Relaxed structures from a DFT study of an N dangling bond (backed by two Si) near the interface of nitrided SiO2 on Si0.75Ge0.25(110) strained to Si

They can include metastable forms and reference structures, such as a clean host or a free molecule. Learned potentials proposed many of the starting structures, and made any amorphous part.

A periodic cell (Ge24H3N8O68Si131, charge +4, net moment 1 μB), relaxed in r2SCAN:
234
Lattice="10.8886 0 0 0 11.5491 0 -0.7137 -0.4219 31.6983" pbc="T T T"
N 2.458 2.916 0.113
O 5.184 3.298 0.075
Si 1.307 7.877 0.445
Si 2.57 5.855 0.61
Si 1.174 4.001 0.691
Si 7.797 1.75 0.849
Si 7.822 5.456 0.775
Si 6.627 7.48 0.855
Si 2.844 9.563 0.856
Si 6.565 11.337 0.893
Si 7.928 9.417 0.96
Si 1.154 11.264 0.98
Si 6.414 3.59 1.117
Si 2.444 1.609 1.182
Ge 10.769 7.53 2.525
Si 9.369 5.525 2.618
Si 9.359 1.741 2.663
Si 10.816 3.603 2.714
Si 3.774 5.71 2.721
Ge 5.31 7.508 2.841
Si 9.315 9.429 2.847
Si 3.96 9.478 2.887
Si 5.317 11.337 2.89
Si 10.682 11.328 2.898
Si 3.943 1.687 2.955
Ge 5.141 3.751 3.047
Si 8.01 1.769 4.652
Si 1.186 3.706 4.702
Si 2.515 5.631 4.698
Si 8.089 5.59 4.662
Si 1.118 7.518 4.655
Ge 2.501 1.713 4.844
Si 6.673 3.717 4.849
Si 6.66 7.472 4.799
Ge 2.526 9.428 4.779
Ge 8.01 9.421 4.829
Si 1.107 11.355 4.831
Si 6.661 11.408 4.793
Si 3.907 5.617 6.637
Si 9.359 5.646 6.648
Ge 9.312 1.748 6.671
Ge -0.141 3.693 6.691
Si 5.291 7.508 6.715
Si 10.723 7.535 6.658
Si 3.937 9.45 6.729
Si 5.323 11.348 6.74
Ge 3.947 1.767 6.798
Si 5.317 3.715 6.755
Si 9.351 9.445 6.794
Si 10.692 11.342 6.758
Ge 2.562 5.612 8.624
Ge 8 5.615 8.623
Si 1.171 7.572 8.62
Si 7.979 1.749 8.669
Si 2.562 1.771 8.743
Si 1.187 3.677 8.68
Si 6.624 3.681 8.682
Si 6.599 7.567 8.681
Si 2.588 9.431 8.664
Si 7.999 9.447 8.717
Ge 1.187 11.387 8.7
Si 6.637 11.382 8.693
Si 9.335 1.762 10.603
Si -0.152 3.642 10.611
Ge 5.269 3.692 10.64
Ge 9.395 5.635 10.624
Si 3.91 5.663 10.592
Si 5.277 7.547 10.629
Si -0.132 7.586 10.602
Si 3.873 9.441 10.637
Si 3.865 1.778 10.693
Si 9.349 9.48 10.652
Si -0.183 11.384 10.662
Ge 5.263 11.371 10.672
Si 7.979 1.757 12.537
Ge 2.523 5.635 12.527
Si 1.193 -0.149 12.575
Si 2.554 1.751 12.649
Si 1.168 3.67 12.556
Si 6.623 3.672 12.593
Ge 7.98 5.625 12.62
Si 1.151 7.608 12.582
Si 6.584 7.573 12.585
Si 2.561 9.478 12.591
Ge 8.001 9.472 12.639
Si 6.611 -0.119 12.663
Ge 9.303 1.788 14.513
Si 5.261 3.638 14.493
Si -0.202 3.712 14.462
Ge 3.948 5.641 14.504
Si -0.179 7.564 14.538
Si 5.296 7.611 14.542
Si 3.928 9.536 14.522
Ge -0.142 -0.182 14.552
Si 3.883 1.748 14.621
Si 9.362 5.655 14.572
Si 9.336 9.477 14.635
Si 5.318 -0.143 14.652
Si 1.118 3.711 16.366
Si 6.564 3.686 16.405
Si 2.524 5.563 16.388
Ge 1.29 7.611 16.425
Si 6.681 7.66 16.448
Si 2.464 1.784 16.535
Ge 7.948 5.62 16.514
Si 2.611 9.571 16.454
Si 1.119 -0.14 16.57
Ge 7.972 1.759 16.556
Si 6.595 -0.2 16.689
Si 8.11 9.497 16.653
Si 3.921 5.644 18.215
Si 5.284 3.722 18.331
Si -0.127 3.754 18.329
Si 9.447 5.699 18.345
Si 5.25 7.566 18.257
Si 0.026 7.486 18.407
Si 3.755 1.822 18.493
Si 9.358 1.86 18.484
Si 3.781 9.394 18.484
Si -0.209 -0.091 18.56
Si 5.115 -0.122 18.606
Si 9.489 9.375 18.635
O 0.982 3.981 19.529
O 6.382 4.066 19.527
H 8.49 1.892 19.693
O 3.21 5.806 19.671
O 5.928 7.521 19.736
O 2.75 8.88 19.658
O 0.778 0.215 19.825
O 9.07 5.925 19.944
N 0.662 7.098 20.008
O 8.645 9.024 19.995
O 5.653 0.409 20.104
N 3.197 1.423 20.122
Si 1.864 8.072 20.796
Si 1.698 1.037 20.871
Si 10.289 6.339 20.992
Si 4.654 1.308 21.089
Si 6.046 4.071 21.14
Si 1.067 3.91 21.169
O 4.995 2.87 21.29
Si 3.463 5.675 21.282
Si 5.919 7.162 21.324
O 0.916 2.327 21.486
Si 8.555 8.478 21.543
N 5.209 5.562 21.551
O 1.132 9.253 21.63
O 2.535 4.406 21.683
N -0.213 4.875 21.816
O 7.439 7.33 21.753
O 7.376 3.59 21.93
N 2.838 7.158 21.927
O 9.852 7.583 21.941
O 2.092 0.093 22.098
O 5.144 8.306 22.169
O 8.291 9.792 22.411
O 8.241 0.931 22.547
O 4.697 0.707 22.569
Si 1.734 10.231 22.772
Si 7.837 2.452 23.032
Si 3.804 8.104 23.063
O 3.068 9.513 23.344
Si 10.032 4.518 23.402
Si 8.044 11.06 23.371
O 9.219 3.108 23.595
O 9.001 5.671 23.865
O 0.667 10.522 23.904
Si 5.536 0.817 23.963
O 6.508 2.161 23.973
O 6.54 11.088 23.987
O 0.527 4.518 24.257
O 4.213 7.471 24.496
O 9.061 10.904 24.602
O 6.765 6.858 24.75
Si -0.325 10.704 25.141
O 4.447 0.776 25.169
Si 8.196 6.206 25.176
O 0.832 6.909 25.543
Si 5.354 6.947 25.537
Si 0.973 5.277 25.606
O 9.085 7.388 25.828
O 0.038 0.494 25.98
O 4.93 5.461 25.992
O 2.427 4.732 26.056
H 7.953 5.107 26.116
O -0.163 9.387 26.073
Si -0.329 7.796 26.313
O 4.864 10.144 26.503
Si 4.111 0.003 26.556
O -0.189 4.864 26.656
Si 3.833 4.714 26.878
O 5.526 7.771 26.936
O 2.563 -0.33 26.954
O 4.45 3.264 27.249
Si -0.454 0.912 27.461
O 8.933 0.29 27.602
Si 5.581 9.234 27.614
O -0.409 2.497 27.71
O 4.705 0.81 27.829
O 7.103 9.771 27.779
O -0.22 7.494 27.908
Si -0.184 4.056 28.028
O 3.594 5.427 28.319
Si 1.858 10.875 28.387
Si 4.624 2.262 28.506
Si 8.15 10.752 28.502
O 0.556 0.255 28.553
O 1.454 9.323 28.604
O 1.213 4.353 28.794
O 9.512 4.647 28.954
Si 0.711 7.985 29.119
O 4.803 9.314 29.074
O 9.284 9.81 29.181
Si 2.345 5.388 29.329
O 5.955 2.348 29.438
O 3.346 2.536 29.492
O 1.834 6.894 29.479
O 7.349 0.046 29.637
O 2.909 11.148 29.606
O 8.471 2.465 29.858
Si 7.177 1.559 30.172
Si 3.978 10.105 30.235
Si 8.957 3.94 30.277
N -0.13 8.097 30.648
Si 9.613 9.378 30.685
N 2.765 4.856 30.914
Si 3.117 3.167 30.961
O 7.847 4.861 31.006
O 3.142 9.119 31.249
O 4.935 10.972 31.222
O 10.156 3.696 31.328
H 4.988 7.109 31.387
O 8.249 8.917 31.393
O -0.639 10.679 31.457

A periodic cell (Ge24H3N8O68Si131, net moment 1 μB), relaxed in r2SCAN:
234
Lattice="10.8886 0 0 0 11.5491 0 -0.7137 -0.4219 31.6983" pbc="T T T"
O 5.239 3.414 0.021
N 2.498 2.934 0.157
Si 1.318 7.878 0.494
Si 2.523 5.851 0.636
Si 1.204 3.966 0.745
Si 7.857 5.468 0.832
Si 2.775 1.416 0.932
Si 7.776 1.764 0.864
Si 6.657 7.487 0.889
Si 2.821 9.573 0.889
Si 6.563 11.331 0.923
Si 7.946 9.436 1.007
Si 1.206 11.304 1.006
Si 6.419 3.621 1.142
Ge 10.778 7.553 2.565
Si 9.363 1.755 2.676
Si 10.81 3.627 2.73
Si 9.386 5.542 2.669
Si 3.77 5.709 2.729
Si 3.916 1.654 2.936
Ge 5.312 7.507 2.861
Si 3.975 9.475 2.894
Si 9.335 9.451 2.882
Si 5.322 11.351 2.919
Si 10.694 11.358 2.889
Ge 5.111 3.73 3.047
Si 8.002 1.78 4.659
Si 1.191 3.704 4.716
Si 2.512 5.643 4.711
Si 8.078 5.597 4.696
Si 1.135 7.525 4.69
Ge 2.511 1.732 4.838
Si 6.662 3.714 4.847
Si 6.665 7.471 4.816
Ge 2.529 9.452 4.787
Si 1.112 11.371 4.832
Si 6.676 11.397 4.809
Ge 8.015 9.428 4.856
Si 3.914 5.615 6.647
Ge 9.318 1.752 6.676
Ge -0.139 3.711 6.703
Si 9.368 5.643 6.67
Si 5.287 7.521 6.726
Si 10.722 7.551 6.682
Si 3.945 9.455 6.734
Si 5.323 11.366 6.749
Ge 3.945 1.766 6.804
Si 5.315 3.722 6.761
Si 9.361 9.443 6.812
Si 10.691 11.356 6.756
Ge 2.562 5.623 8.632
Ge 7.997 5.628 8.638
Si 1.183 7.568 8.63
Si 7.976 1.762 8.671
Si 1.195 3.672 8.689
Si 6.628 3.68 8.689
Si 6.606 7.565 8.688
Si 2.588 9.445 8.668
Si 7.996 9.463 8.727
Ge 1.193 11.387 8.699
Si 6.645 11.382 8.699
Si 2.562 1.784 8.751
Si 9.341 1.761 10.604
Si -0.149 3.653 10.617
Ge 5.266 3.705 10.644
Ge 9.403 5.633 10.633
Si 3.916 5.66 10.596
Si -0.133 7.6 10.606
Si 5.272 7.56 10.63
Si 3.882 9.44 10.636
Si 3.869 1.776 10.695
Si 9.355 9.479 10.653
Si -0.183 11.395 10.66
Ge 5.26 11.388 10.673
Si 7.979 1.767 12.534
Ge 2.519 5.646 12.527
Si 1.201 -0.154 12.572
Si 2.556 1.758 12.65
Si 1.175 3.665 12.561
Si 6.631 3.667 12.589
Ge 7.974 5.639 12.62
Si 1.153 7.606 12.582
Si 6.585 7.573 12.581
Si 2.562 9.486 12.587
Ge 7.999 9.485 12.639
Si 6.616 -0.121 12.659
Ge -0.144 -0.171 14.546
Ge 9.314 1.781 14.506
Si 5.264 3.648 14.488
Si -0.206 3.725 14.457
Ge 3.957 5.635 14.495
Si -0.189 7.577 14.534
Si 5.29 7.623 14.533
Si 3.928 9.535 14.523
Si 5.319 -0.138 14.649
Si 3.893 1.745 14.619
Si 9.367 5.65 14.562
Si 9.342 9.473 14.629
Si 1.133 3.713 16.352
Si 6.564 3.679 16.407
Si 2.526 5.584 16.379
Ge 1.297 7.605 16.413
Si 6.685 7.649 16.435
Si 2.456 1.803 16.52
Ge 7.957 1.771 16.536
Ge 7.938 5.63 16.501
Si 2.608 9.581 16.461
Si 1.134 -0.144 16.561
Si 8.098 9.504 16.641
Si 6.607 -0.213 16.686
Si 3.943 5.638 18.195
Si 5.236 7.567 18.234
Si 5.243 3.721 18.313
Si -0.135 3.771 18.299
Si 9.457 5.699 18.321
Si 9.37 1.865 18.45
Si 0.008 7.508 18.38
Si -0.219 -0.077 18.54
Si 3.777 1.786 18.462
Si 3.812 9.383 18.474
Si 5.098 -0.111 18.582
Si 9.498 9.384 18.614
O 0.983 3.968 19.515
O 6.365 4.023 19.523
H 8.508 1.927 19.664
O 3.208 5.841 19.656
O 5.959 7.48 19.71
O 2.753 8.914 19.668
O 0.761 0.214 19.832
O 9.069 5.942 19.933
N 0.664 7.102 19.992
O 8.642 9.054 19.994
O 5.643 0.39 20.115
N 3.187 1.433 20.125
Si 1.863 8.079 20.766
Si 1.692 1.044 20.854
Si 10.294 6.347 20.962
Si 4.64 1.297 21.072
Si 1.067 3.909 21.141
Si 6.03 4.057 21.12
O 4.999 2.851 21.336
Si 3.458 5.682 21.252
Si 5.926 7.15 21.289
O 0.91 2.333 21.494
N 5.204 5.556 21.543
Si 8.557 8.478 21.517
O 1.124 9.242 21.634
O 2.531 4.415 21.668
N -0.208 4.882 21.805
O 7.436 7.339 21.757
O 7.37 3.604 21.928
N 2.831 7.16 21.918
O 9.849 7.579 21.931
O 2.06 0.106 22.105
O 5.147 8.296 22.141
O 8.305 9.78 22.421
O 8.237 0.935 22.527
O 4.681 0.691 22.565
Si 1.735 10.23 22.754
Si 7.831 2.457 23.009
Si 3.804 8.105 23.028
O 3.083 9.523 23.317
Si 8.049 11.063 23.349
Si 10.031 4.523 23.376
O 9.215 3.111 23.581
Si 5.532 0.808 23.942
O 8.994 5.669 23.855
O 0.688 10.491 23.923
O 6.509 2.151 23.961
O 6.547 11.086 23.974
O 0.507 4.529 24.267
O 4.211 7.49 24.479
O 9.072 10.938 24.582
O 6.749 6.84 24.738
Si -0.324 10.705 25.134
O 4.456 0.764 25.163
Si 8.181 6.193 25.16
Si 5.339 6.954 25.523
Si 0.943 5.279 25.623
O 0.8 6.912 25.573
O 9.055 7.374 25.832
O 0.048 0.49 25.978
O 4.899 5.475 25.987
O 2.405 4.745 26.063
H 7.937 5.088 26.093
O -0.21 9.386 26.072
Si -0.367 7.798 26.335
O 4.907 10.162 26.522
Si 4.118 0.002 26.558
O -0.217 4.856 26.669
Si 3.812 4.728 26.891
O 5.533 7.778 26.919
O 2.572 11.181 26.931
O 4.435 3.28 27.254
Si -0.442 0.903 27.465
O 8.954 0.262 27.602
Si 5.596 9.228 27.634
O -0.414 2.489 27.704
O 4.676 0.836 27.821
O 7.124 9.747 27.808
O -0.28 7.514 27.929
Si -0.185 4.047 28.047
O 3.589 5.445 28.325
Si 1.874 10.854 28.379
O 0.592 0.265 28.541
Si 4.609 2.279 28.523
Si 8.164 10.746 28.531
O 1.423 9.318 28.581
O 1.234 4.341 28.761
O 9.534 4.635 28.995
Si 0.674 7.993 29.14
O 4.801 9.275 29.076
O 9.299 9.822 29.218
Si 2.334 5.394 29.341
O 5.958 2.347 29.418
O 1.803 6.895 29.423
O 3.341 2.557 29.509
O 7.344 0.063 29.621
O 2.946 11.115 29.569
O 8.458 2.471 29.848
Si 7.169 1.567 30.197
Si 8.992 3.914 30.329
Si 3.983 10.071 30.259
N -0.128 8.102 30.673
Si 9.638 9.403 30.735
N 2.737 4.886 30.916
Si 3.112 3.203 30.989
O 7.905 4.849 31.064
O 4.985 10.915 31.205
O -0.681 3.602 31.323
O 3.115 9.108 31.25
H 5.036 7.123 31.407
O 8.262 8.954 31.424
O -0.595 10.703 31.464

A periodic cell (Ge24H3N8O68Si131, charge -1), relaxed in r2SCAN:
234
Lattice="10.8886 0 0 0 11.5491 0 -0.7137 -0.4219 31.6983" pbc="T T T"
N 2.543 2.961 0.212
Si 1.316 7.921 0.522
Si 2.471 5.869 0.642
Si 2.969 1.33 0.751
Si 1.219 3.938 0.771
Si 7.732 1.776 0.865
Si 7.881 5.484 0.883
Si 6.674 7.5 0.913
Si 2.809 9.632 0.898
Si 6.526 11.335 0.934
Si 7.94 9.468 1.049
Si 1.239 11.405 1.036
Si 6.41 3.66 1.157
Ge 10.77 7.581 2.589
Si 9.33 1.768 2.683
Si 10.801 3.628 2.746
Si 9.4 5.559 2.708
Si 3.749 5.704 2.725
Si 3.831 1.62 2.894
Ge 5.293 7.503 2.865
Si 3.97 9.48 2.892
Si 9.327 9.473 2.919
Si 5.289 11.371 2.93
Si 10.673 11.382 2.881
Ge 5.053 3.69 3.036
Si 7.968 1.792 4.662
Si 1.174 3.706 4.735
Si 8.051 5.598 4.708
Si 2.492 5.651 4.713
Si 1.126 7.542 4.704
Ge 2.506 1.746 4.844
Si 6.618 3.719 4.833
Si 6.642 7.475 4.823
Ge 2.512 9.475 4.781
Si 1.088 11.396 4.83
Si 6.65 11.404 4.813
Ge 7.987 9.435 4.874
Ge 9.294 1.761 6.674
Ge 10.726 3.72 6.712
Si 3.889 5.622 6.65
Si 9.343 5.651 6.68
Si 5.26 7.53 6.73
Si 10.699 7.56 6.688
Si 3.922 9.469 6.734
Ge 3.917 1.774 6.819
Si 5.289 3.729 6.761
Si 9.338 9.452 6.823
Si 5.301 11.379 6.756
Si 10.669 11.364 6.753
Ge 2.536 5.631 8.635
Ge 7.971 5.64 8.645
Si 1.159 7.578 8.636
Si 7.955 1.773 8.671
Si 1.172 3.677 8.697
Si 6.605 3.691 8.687
Si 6.579 7.578 8.692
Si 2.565 9.456 8.668
Si 7.972 9.474 8.736
Ge 1.169 11.398 8.699
Si 6.621 11.393 8.703
Si 2.542 1.792 8.766
Si 9.317 1.771 10.607
Si -0.172 3.663 10.623
Ge 5.243 3.714 10.644
Ge 9.38 5.644 10.636
Si 3.892 5.67 10.597
Si -0.156 7.611 10.611
Si 5.247 7.572 10.633
Si 3.857 9.452 10.638
Si 3.844 1.786 10.708
Si 9.332 9.489 10.661
Si -0.205 11.405 10.662
Ge 5.237 11.4 10.677
Si 7.955 1.777 12.536
Ge 2.496 5.657 12.529
Si 1.178 -0.142 12.575
Si 1.152 3.675 12.567
Si 6.606 3.678 12.591
Ge 7.951 5.649 12.623
Si 1.13 7.617 12.586
Si 6.56 7.583 12.585
Si 2.54 9.498 12.59
Ge 7.974 9.496 12.645
Si 6.59 -0.11 12.664
Si 2.535 1.769 12.661
Ge -0.167 -0.16 14.549
Ge 9.29 1.792 14.507
Si -0.229 3.737 14.462
Si 5.242 3.658 14.49
Ge 3.933 5.645 14.497
Si -0.212 7.588 14.537
Si 5.267 7.633 14.536
Si 3.905 9.546 14.526
Si 3.869 1.756 14.629
Si 9.343 5.661 14.566
Si 9.318 9.484 14.633
Si 5.296 -0.126 14.655
Si 1.109 3.724 16.356
Si 6.541 3.69 16.41
Si 2.503 5.594 16.381
Ge 1.274 7.616 16.416
Si 6.662 7.66 16.437
Si 2.432 1.814 16.527
Ge 7.934 1.782 16.538
Ge 7.915 5.641 16.506
Si 2.585 9.591 16.464
Si 1.11 -0.133 16.565
Si 8.075 9.515 16.645
Si 6.584 -0.201 16.69
Si 3.919 5.649 18.196
Si 5.213 7.578 18.235
Si 5.219 3.731 18.315
Si -0.157 3.782 18.303
Si 9.433 5.708 18.325
Si -0.015 7.517 18.381
Si -0.241 -0.066 18.542
Si 3.75 1.798 18.466
Si 9.348 1.875 18.453
Si 3.79 9.394 18.474
Si 5.075 -0.098 18.583
Si 9.476 9.394 18.614
O 0.96 3.98 19.52
O 6.341 4.035 19.526
H 8.49 1.937 19.67
O 3.185 5.851 19.659
O 5.938 7.489 19.711
O 2.731 8.925 19.67
O 0.736 0.226 19.837
O 9.047 5.949 19.939
N 0.641 7.111 19.995
O 8.62 9.061 19.994
O 5.62 0.403 20.116
N 3.163 1.443 20.131
Si 1.84 8.09 20.766
Si 1.668 1.055 20.859
Si 10.273 6.356 20.966
Si 4.617 1.309 21.073
Si 1.046 3.92 21.146
Si 6.007 4.07 21.122
O 4.976 2.863 21.337
Si 3.435 5.694 21.254
Si 5.903 7.162 21.29
O 0.888 2.345 21.499
N 5.181 5.568 21.546
Si 8.538 8.489 21.518
O 1.1 9.254 21.632
O 2.51 4.426 21.671
N -0.227 4.893 21.811
O 7.413 7.354 21.759
O 7.346 3.618 21.931
N 2.806 7.172 21.918
O 9.827 7.589 21.934
O 2.03 0.117 22.112
O 5.122 8.309 22.137
O 8.293 9.794 22.418
O 8.213 0.949 22.514
O 4.656 0.702 22.564
Si 1.707 10.239 22.758
Si 7.809 2.468 23.008
Si 3.78 8.118 23.027
O 3.06 9.536 23.311
Si 8.03 11.079 23.342
Si 10.008 4.536 23.383
O 9.194 3.12 23.579
O 8.961 5.677 23.845
Si 5.509 0.813 23.941
O 0.658 10.488 23.924
O 6.488 2.157 23.959
O 6.527 11.092 23.957
O 0.474 4.555 24.284
O 4.183 7.503 24.474
O 9.052 10.971 24.573
O 6.713 6.829 24.707
Si -0.35 10.722 25.139
O 4.434 0.759 25.156
Si 8.146 6.201 25.15
Si 5.314 6.959 25.514
Si 0.903 5.299 25.649
O 0.75 6.931 25.602
O 9.008 7.391 25.817
O 0.037 0.507 25.97
O 4.864 5.486 25.98
O 2.373 4.776 26.068
H 7.906 5.096 26.085
O -0.262 9.402 26.072
Si -0.425 7.818 26.354
O 4.938 10.186 26.534
Si 4.102 -0.001 26.558
O -0.255 4.862 26.691
Si 3.779 4.753 26.903
O 5.539 7.788 26.893
O 2.559 11.137 26.895
O 4.397 3.305 27.261
Si -0.444 0.905 27.468
O 8.96 0.247 27.596
Si 5.604 9.225 27.641
O -0.44 2.492 27.705
O 4.62 0.867 27.808
O 7.137 9.729 27.826
O -0.374 7.547 27.947
Si -0.194 4.043 28.068
O 3.566 5.484 28.328
Si 1.872 10.832 28.359
O 0.613 0.278 28.523
Si 4.572 2.3 28.533
Si 8.162 10.751 28.547
O 1.372 9.314 28.559
O 1.248 4.322 28.73
O 9.56 4.636 29.05
O 4.79 9.224 29.061
Si 0.608 8.009 29.151
Si 2.303 5.409 29.341
O 9.299 9.855 29.258
O 5.935 2.351 29.399
O 1.723 6.889 29.38
O 3.323 2.586 29.53
O 2.976 11.073 29.513
O 7.324 0.087 29.599
O 8.425 2.49 29.839
Si 7.14 1.582 30.197
Si 3.983 10.035 30.254
Si 9.007 3.894 30.373
N -0.147 8.133 30.699
Si 9.645 9.457 30.784
N 2.69 4.927 30.916
Si 3.108 3.249 31.014
O 7.947 4.849 31.123
O 3.089 9.094 31.238
O 5.053 10.825 31.161
O -0.674 3.501 31.345
H 5.064 7.123 31.421
O 8.265 9.019 31.471
O -0.566 10.751 31.484
O 4.573 3.163 31.669

A periodic cell (Ge24H3N8O68Si131, charge +1), relaxed in HSE06:
234
Lattice="10.8886 0 0 0 11.5491 0 -0.7137 -0.4219 31.6983" pbc="T T T"
O 5.191 3.377 0.081
N 2.464 2.934 0.166
Si 1.289 7.899 0.489
Si 2.533 5.874 0.645
Si 1.163 4.01 0.732
Si 7.835 5.469 0.825
Si 7.758 1.76 0.872
Si 6.636 7.488 0.893
Si 2.83 9.576 0.89
Si 6.541 11.334 0.93
Si 7.923 9.435 1.01
Si 1.153 11.284 1.03
Si 2.452 1.63 1.239
Si 6.407 3.616 1.158
Ge 10.762 7.552 2.571
Si 9.34 1.749 2.683
Si 10.799 3.61 2.749
Si 9.371 5.538 2.66
Si 3.749 5.733 2.746
Ge 5.298 7.526 2.867
Si 9.306 9.442 2.887
Si 3.945 9.49 2.915
Si 10.665 11.348 2.931
Si 5.297 11.353 2.916
Si 3.941 1.707 3.001
Ge 5.124 3.787 3.076
Si 7.99 1.791 4.669
Si 1.177 3.72 4.733
Si 8.079 5.612 4.699
Si 2.497 5.657 4.725
Si 1.109 7.53 4.701
Si 6.65 7.481 4.824
Ge 2.508 9.453 4.811
Si 6.649 11.421 4.814
Ge 2.481 1.739 4.881
Si 6.668 3.734 4.876
Ge 7.989 9.444 4.864
Si 1.093 11.37 4.859
Ge 9.298 1.762 6.688
Ge 10.728 3.723 6.716
Si 3.901 5.626 6.656
Si 9.351 5.661 6.678
Si 5.276 7.528 6.736
Si 10.7 7.566 6.69
Si 3.935 9.461 6.748
Ge 3.945 1.778 6.827
Si 5.307 3.739 6.776
Si 9.338 9.457 6.82
Si 5.311 11.372 6.761
Si 10.67 11.367 6.779
Ge 2.544 5.636 8.638
Ge 7.982 5.64 8.648
Si 1.165 7.583 8.635
Si 7.957 1.772 8.681
Si 1.179 3.684 8.698
Si 6.614 3.691 8.703
Si 6.589 7.577 8.697
Si 2.575 9.452 8.677
Si 7.979 9.473 8.736
Ge 1.18 11.395 8.713
Si 6.631 11.39 8.709
Si 2.541 1.798 8.762
Si 9.326 1.771 10.608
Si -0.166 3.661 10.623
Ge 9.391 5.645 10.64
Si 3.899 5.674 10.601
Si -0.148 7.614 10.61
Si 5.256 7.571 10.635
Si 3.866 9.447 10.643
Si 3.852 1.786 10.701
Ge 5.246 3.717 10.653
Si 9.34 9.489 10.658
Si -0.201 11.405 10.669
Ge 5.241 11.397 10.678
Si 7.963 1.778 12.532
Ge 2.499 5.659 12.53
Si 1.186 -0.144 12.575
Si 1.16 3.674 12.563
Si 6.617 3.676 12.594
Ge 7.957 5.649 12.625
Si 1.135 7.62 12.585
Si 6.568 7.584 12.583
Si 2.544 9.497 12.589
Ge 7.981 9.496 12.641
Si 6.601 -0.108 12.662
Si 2.538 1.768 12.653
Ge -0.16 -0.161 14.547
Ge 9.297 1.792 14.502
Si -0.221 3.736 14.456
Si 5.248 3.656 14.486
Ge 3.944 5.646 14.492
Si -0.208 7.589 14.533
Si 5.273 7.637 14.531
Si 3.913 9.548 14.518
Si 5.302 -0.127 14.648
Si 3.878 1.755 14.617
Si 9.354 5.66 14.563
Si 9.325 9.483 14.628
Si 1.121 3.722 16.347
Si 6.546 3.689 16.404
Si 2.507 5.593 16.371
Ge 1.284 7.619 16.405
Si 6.67 7.663 16.427
Si 2.441 1.814 16.512
Ge 7.934 1.779 16.527
Ge 7.919 5.642 16.497
Si 2.591 9.596 16.45
Si 1.121 -0.13 16.558
Si 8.079 9.517 16.635
Si 6.585 -0.204 16.682
Si 3.926 5.646 18.185
Si 5.213 7.577 18.22
Si 5.218 3.724 18.306
Si -0.154 3.783 18.289
Si 9.45 5.715 18.31
Si 9.354 1.876 18.434
Si -0.006 7.525 18.375
Si -0.235 -0.059 18.532
Si 3.755 1.792 18.458
Si 3.794 9.392 18.459
Si 5.072 -0.103 18.577
Si 9.484 9.401 18.602
O 0.946 3.979 19.514
O 6.338 4.024 19.511
H 8.495 1.935 19.648
O 3.191 5.851 19.641
O 2.735 8.923 19.648
O 5.924 7.496 19.696
O 0.731 0.241 19.828
O 9.066 5.951 19.918
N 0.65 7.12 19.982
O 8.627 9.077 19.976
O 5.613 0.392 20.107
N 3.165 1.433 20.114
Si 1.669 1.06 20.85
Si 1.855 8.091 20.752
Si 10.28 6.367 20.95
Si 4.616 1.302 21.062
Si 1.047 3.927 21.137
Si 6.004 4.06 21.105
Si 3.442 5.696 21.235
O 4.969 2.858 21.314
Si 5.907 7.156 21.27
O 0.902 2.353 21.491
N 5.186 5.563 21.522
Si 8.534 8.495 21.494
O 1.122 9.252 21.624
O 2.508 4.439 21.656
O 7.419 7.351 21.725
N -0.223 4.906 21.804
O 7.337 3.604 21.917
N 2.825 7.175 21.9
O 9.826 7.602 21.91
O 2.033 0.119 22.099
O 5.142 8.295 22.138
O 8.271 9.796 22.396
O 8.22 0.95 22.523
O 4.669 0.709 22.561
Si 1.73 10.237 22.743
Si 7.809 2.47 22.999
Si 3.796 8.115 23.013
O 3.08 9.534 23.297
Si 8.032 11.074 23.33
Si 10.007 4.541 23.367
O 9.187 3.133 23.565
Si 5.522 0.824 23.932
O 8.976 5.685 23.86
O 0.696 10.482 23.927
O 6.495 2.164 23.959
O 6.538 11.105 23.97
O 0.477 4.535 24.268
O 4.197 7.508 24.471
O 9.068 10.932 24.551
O 6.731 6.848 24.763
Si -0.338 10.692 25.114
O 4.45 0.778 25.163
Si 8.159 6.188 25.168
Si 5.313 6.976 25.523
Si 0.92 5.272 25.621
O 0.78 6.902 25.592
O 9.034 7.353 25.864
O 0.026 0.471 25.974
O 4.861 5.505 26.002
O 2.378 4.735 26.071
H 7.912 5.069 26.085
O -0.237 9.376 26.056
Si -0.389 7.794 26.336
O 4.915 10.197 26.544
Si 4.112 0.025 26.556
O -0.226 4.84 26.677
Si 3.781 4.751 26.896
O 5.496 7.801 26.923
O 2.574 11.182 26.944
O 4.425 3.32 27.285
Si -0.458 0.888 27.454
O 8.934 0.265 27.607
Si 5.584 9.241 27.641
O -0.427 2.471 27.713
O 4.647 0.869 27.823
O 7.114 9.739 27.834
O -0.293 7.533 27.937
Si -0.209 4.028 28.045
O 3.531 5.465 28.33
Si 1.865 10.851 28.377
O 0.573 0.246 28.532
Si 4.594 2.303 28.53
Si 8.144 10.756 28.534
O 1.436 9.31 28.598
O 1.191 4.327 28.797
O 9.498 4.621 28.979
Si 0.657 8.002 29.144
O 4.795 9.299 29.093
O 9.281 9.847 29.237
O 5.934 2.359 29.441
Si 2.291 5.386 29.351
O 3.33 2.567 29.53
O 1.747 6.878 29.481
O 7.322 0.074 29.624
O 2.915 11.123 29.591
O 8.438 2.474 29.887
Si 7.144 1.571 30.203
Si 8.954 3.932 30.319
Si 3.968 10.088 30.259
N -0.148 8.128 30.683
Si 9.609 9.414 30.742
N 2.714 4.876 30.932
Si 3.102 3.2 31.004
O 7.869 4.868 31.055
O 4.926 10.948 31.24
O 10.169 3.657 31.333
O 3.112 9.122 31.263
H 5.021 7.117 31.407
O 8.241 8.964 31.436
O -0.629 10.713 31.494
